Relaxed crystal structures

Zn3Te2Se (Cc), relaxed in HSE06:
{"group": "Cc", "cell": {"a": 7.345, "b": 12.724, "c": 7.339, "beta": 109.41}, "sites": [["Zn", "4a", 0, 0.0754, 0], ["Zn", "4a", 0.0042, 0.2401, 0.5176], ["Zn", "4a", 0.0261, 0.4165, 0.0185], ["Te", "4a", 0.3845, 0.0845, 0.1365], ["Te", "4a", 0.3849, 0.2529, 0.6363], ["Se", "4a", 0.385, 0.4198, 0.1374]]}
